Relaxed structures: I41md NbAs(001) on Pnma NdBO3(101)

9 cells of NbAs(001) on 2 of NdBO3(101), with [100] along [10-1]; the film is strained by −2.7% and −4.6% in the plane and +4.1% along its normal. The learned potential PET-MAD placed the film on the substrate, for up to three pairs of terminations. DFT then relaxed up to 6 Å on each side of the interface, with the rest of the substrate held and the rest of the film rigid, and the same atoms of each slab alone.

The interface (36 As, 32 B, 36 Nb, 32 Nd and 96 O atoms), relaxed in r2SCAN+rVV10:
232
Lattice="0 9.882 0 -10.0794 0 0 0 0 44.8" pbc="T T F"
O -7.518 9.73 7.287
O -5.092 9.722 7.282
O -2.479 9.73 7.287
O -0.052 9.722 7.282
B -6.303 0.336 7.655
B -1.263 0.336 7.655
Nd -8.824 1.925 7.801
Nd -3.784 1.925 7.801
O -9.998 4.059 8.138
O -4.958 4.059 8.138
O -7.648 4.036 8.17
O -2.608 4.036 8.17
B -8.822 4.675 8.437
B -3.783 4.675 8.437
Nd -8.822 8.095 8.431
Nd -3.782 8.095 8.431
O -6.295 1.481 8.457
O -1.256 1.481 8.457
O -6.3 7.421 8.961
O -1.261 7.421 8.961
O -8.817 5.838 9.189
O -3.777 5.838 9.189
Nd -6.302 5.14 9.884
Nd -1.262 5.14 9.884
B -6.3 8.417 9.897
B -1.26 8.417 9.897
O -8.818 1.739 10.111
O -3.778 1.739 10.111
O -7.477 8.977 10.323
O -5.121 8.975 10.321
O -2.437 8.977 10.323
O -0.081 8.975 10.321
B -8.817 2.937 10.802
B -3.777 2.937 10.802
Nd -6.298 1.344 10.891
Nd -1.258 1.344 10.891
O -9.998 3.482 11.206
O -7.638 3.475 11.22
O -4.959 3.482 11.206
O -2.598 3.475 11.22
O -7.479 6.395 12.017
O -5.123 6.393 12.016
O -2.44 6.395 12.017
O -0.083 6.393 12.016
Nd -8.819 8.481 12.377
Nd -3.78 8.481 12.377
B -6.301 6.934 12.454
B -1.261 6.934 12.454
O -10.003 0.837 12.916
O -7.636 0.837 12.916
O -4.963 0.837 12.916
O -2.596 0.837 12.916
Nd -8.819 4.672 13.207
Nd -3.78 4.672 13.207
O -6.3 8.085 13.22
O -1.26 8.085 13.22
B -8.819 1.421 13.298
B -3.78 1.421 13.298
O -6.3 4.05 13.859
O -1.26 4.05 13.859
O -8.819 2.479 14.163
O -3.78 2.479 14.163
B -6.3 5.109 14.724
B -1.26 5.109 14.724
Nd -6.3 1.858 14.816
Nd -1.26 1.858 14.816
O -8.819 8.326 14.802
O -3.78 8.326 14.802
O -7.483 5.692 15.106
O -5.116 5.692 15.106
O -2.443 5.692 15.106
O -0.076 5.692 15.106
B -8.819 9.496 15.509
B -3.78 9.496 15.509
Nd -6.3 7.92 15.607
Nd -1.26 7.92 15.607
O -10.003 0.17 15.93
O -7.636 0.17 15.93
O -4.963 0.17 15.93
O -2.596 0.17 15.93
O -7.483 3.077 16.746
O -5.116 3.077 16.746
O -2.443 3.077 16.746
O -0.076 3.077 16.746
Nd -8.819 5.209 17.07
Nd -3.78 5.209 17.07
B -6.3 3.633 17.168
B -1.26 3.633 17.168
O -10.003 7.437 17.571
O -7.636 7.437 17.571
O -4.963 7.437 17.571
O -2.596 7.437 17.571
Nd -8.819 1.39 17.861
Nd -3.78 1.39 17.861
O -6.3 4.803 17.875
O -1.26 4.803 17.875
B -8.819 8.02 17.953
B -3.78 8.02 17.953
O -6.3 0.768 18.513
O -1.26 0.768 18.513
O -8.819 9.079 18.817
O -3.78 9.079 18.817
B -6.3 1.827 19.378
B -1.26 1.827 19.378
O -8.819 5.044 19.456
O -3.78 5.044 19.456
Nd -6.3 8.457 19.47
Nd -1.26 8.457 19.47
O -7.483 2.41 19.76
O -5.116 2.41 19.76
O -2.443 2.41 19.76
O -0.076 2.41 19.76
B -8.836 6.204 20.186
B -3.765 6.203 20.185
Nd -6.303 4.635 20.264
Nd -1.262 4.626 20.257
O -10.027 6.745 20.609
O -2.576 6.742 20.619
O -7.66 6.764 20.619
O -4.94 6.77 20.609
O -7.483 9.687 21.338
O -5.116 9.668 21.337
O -2.447 9.636 21.485
O -0.076 9.624 21.461
B -6.296 0.359 21.742
Nd -8.817 1.918 21.709
Nd -3.776 1.924 21.723
B -1.255 0.301 21.884
O -7.665 4.143 22.248
O -2.586 4.149 22.231
O -10.021 4.18 22.211
O -4.942 4.19 22.242
O -6.276 1.559 22.402
O -1.24 1.498 22.532
B -8.849 4.733 22.624
B -3.746 4.745 22.629
Nd -8.803 7.988 22.581
Nd -3.823 7.989 22.558
O -6.277 7.275 23.135
O -8.845 5.794 23.497
O -3.711 5.813 23.493
O -1.155 7.684 23.783
B -6.288 8.411 23.921
O -3.755 1.728 24.119
O -8.747 1.764 24.084
Nd -6.324 5.143 24.053
Nd -1.262 5.321 24.13
O -7.475 9.041 24.172
O -5.102 9.033 24.215
Nd -6.305 1.169 24.769
B -8.751 2.897 24.847
B -3.844 2.898 24.817
Nd -1.233 1.637 24.917
O -9.954 3.593 25.024
O -5.087 3.39 25.125
O -2.668 3.579 25.119
B -1.139 8.153 25.142
O -7.59 3.438 25.342
O -9.994 8.735 25.615
O -2.35 8.732 25.647
Nb -6.106 3.629 27.11
Nb -9.595 7.041 27.094
Nb -2.662 7.027 27.123
Nb -9.502 0.25 27.216
Nb -9.548 3.652 27.214
Nb -2.782 0.24 27.278
Nb -2.724 3.677 27.327
Nb -6.181 7.05 27.307
Nb -6.148 0.362 27.66
As -1.084 1.949 28.193
As -7.884 2.064 28.247
As -4.395 2.054 28.229
As -7.836 5.314 28.166
As -4.458 5.34 28.153
As -1.066 5.35 28.225
As -7.887 8.549 28.305
As -4.425 8.526 28.287
As -1.086 8.595 28.393
Nb -4.447 3.682 30.238
Nb -1.098 3.66 30.22
Nb -7.819 0.375 30.262
Nb -4.471 0.367 30.259
Nb -1.103 0.38 30.293
Nb -7.838 3.679 30.262
Nb -7.826 6.925 30.261
Nb -4.466 6.926 30.264
Nb -1.097 6.93 30.302
As -9.5 2.029 31.314
As -6.138 2.037 31.306
As -2.788 2.031 31.307
As -9.504 5.289 31.326
As -6.141 5.292 31.311
As -2.78 5.287 31.318
As -9.497 8.598 31.33
As -6.143 8.588 31.319
As -2.788 8.595 31.326
Nb -7.822 2.012 33.299
Nb -4.462 2.012 33.299
Nb -1.103 2.012 33.299
Nb -7.822 5.306 33.299
Nb -4.462 5.306 33.299
Nb -1.103 5.306 33.299
Nb -7.822 8.6 33.299
Nb -4.462 8.6 33.299
Nb -1.103 8.6 33.299
As -9.502 0.364 34.351
As -6.142 0.364 34.351
As -2.783 0.364 34.351
As -9.502 3.658 34.351
As -6.142 3.658 34.351
As -2.783 3.658 34.351
As -9.502 6.952 34.351
As -6.142 6.952 34.351
As -2.783 6.952 34.351
Nb -9.505 2.011 36.357
Nb -6.145 2.011 36.357
Nb -2.785 2.011 36.357
Nb -9.505 5.305 36.357
Nb -6.145 5.305 36.357
Nb -2.785 5.305 36.357
Nb -9.505 8.599 36.357
Nb -6.145 8.599 36.357
Nb -2.785 8.599 36.357
As -7.828 0.364 37.383
As -4.468 0.364 37.383
As -1.109 0.364 37.383
As -7.828 3.659 37.383
As -4.468 3.659 37.383
As -1.109 3.659 37.383
As -7.828 6.952 37.383
As -4.468 6.952 37.383
As -1.109 6.952 37.383

The strained slab of I41md NbAs(001) alone (36 As and 36 Nb atoms), relaxed in r2SCAN+rVV10:
72
Lattice="0 9.882 0 -10.0794 0 0 0 0 23.04" pbc="T T F"
Nb -9.496 0.444 6.441
Nb -6.136 0.444 6.441
Nb -2.776 0.444 6.441
Nb -9.496 3.738 6.441
Nb -6.136 3.738 6.441
Nb -2.776 3.738 6.441
Nb -9.496 7.032 6.441
Nb -6.136 7.032 6.441
Nb -2.776 7.032 6.441
As -7.816 2.091 7.389
As -4.456 2.091 7.389
As -1.096 2.091 7.389
As -7.816 5.385 7.389
As -4.456 5.385 7.389
As -1.096 5.385 7.389
As -7.816 8.679 7.389
As -4.456 8.679 7.389
As -1.096 8.679 7.389
Nb -7.815 0.444 9.392
Nb -4.455 0.444 9.392
Nb -1.095 0.444 9.392
Nb -7.815 3.738 9.392
Nb -4.455 3.738 9.392
Nb -1.095 3.738 9.392
Nb -7.815 7.032 9.392
Nb -4.455 7.032 9.392
Nb -1.095 7.032 9.392
As -9.495 2.091 10.449
As -6.135 2.091 10.449
As -2.775 2.091 10.449
As -9.495 5.385 10.449
As -6.135 5.385 10.449
As -2.775 5.385 10.449
As -9.495 8.679 10.449
As -6.135 8.679 10.449
As -2.775 8.679 10.449
Nb -7.814 2.091 12.427
Nb -4.455 2.091 12.427
Nb -1.095 2.091 12.427
Nb -7.814 5.386 12.427
Nb -4.455 5.386 12.427
Nb -1.095 5.386 12.427
Nb -7.814 8.679 12.427
Nb -4.455 8.679 12.427
Nb -1.095 8.679 12.427
As -9.494 0.444 13.479
As -6.134 0.444 13.479
As -2.775 0.444 13.479
As -9.494 3.738 13.479
As -6.134 3.738 13.479
As -2.775 3.738 13.479
As -9.494 7.032 13.479
As -6.134 7.032 13.479
As -2.775 7.032 13.479
Nb -9.497 2.091 15.485
Nb -6.137 2.091 15.485
Nb -2.777 2.091 15.485
Nb -9.497 5.385 15.485
Nb -6.137 5.385 15.485
Nb -2.777 5.385 15.485
Nb -9.497 8.679 15.485
Nb -6.137 8.679 15.485
Nb -2.777 8.679 15.485
As -7.82 0.444 16.511
As -4.46 0.444 16.511
As -1.101 0.444 16.511
As -7.82 3.738 16.511
As -4.46 3.738 16.511
As -1.101 3.738 16.511
As -7.82 7.032 16.511
As -4.46 7.032 16.511
As -1.101 7.032 16.511
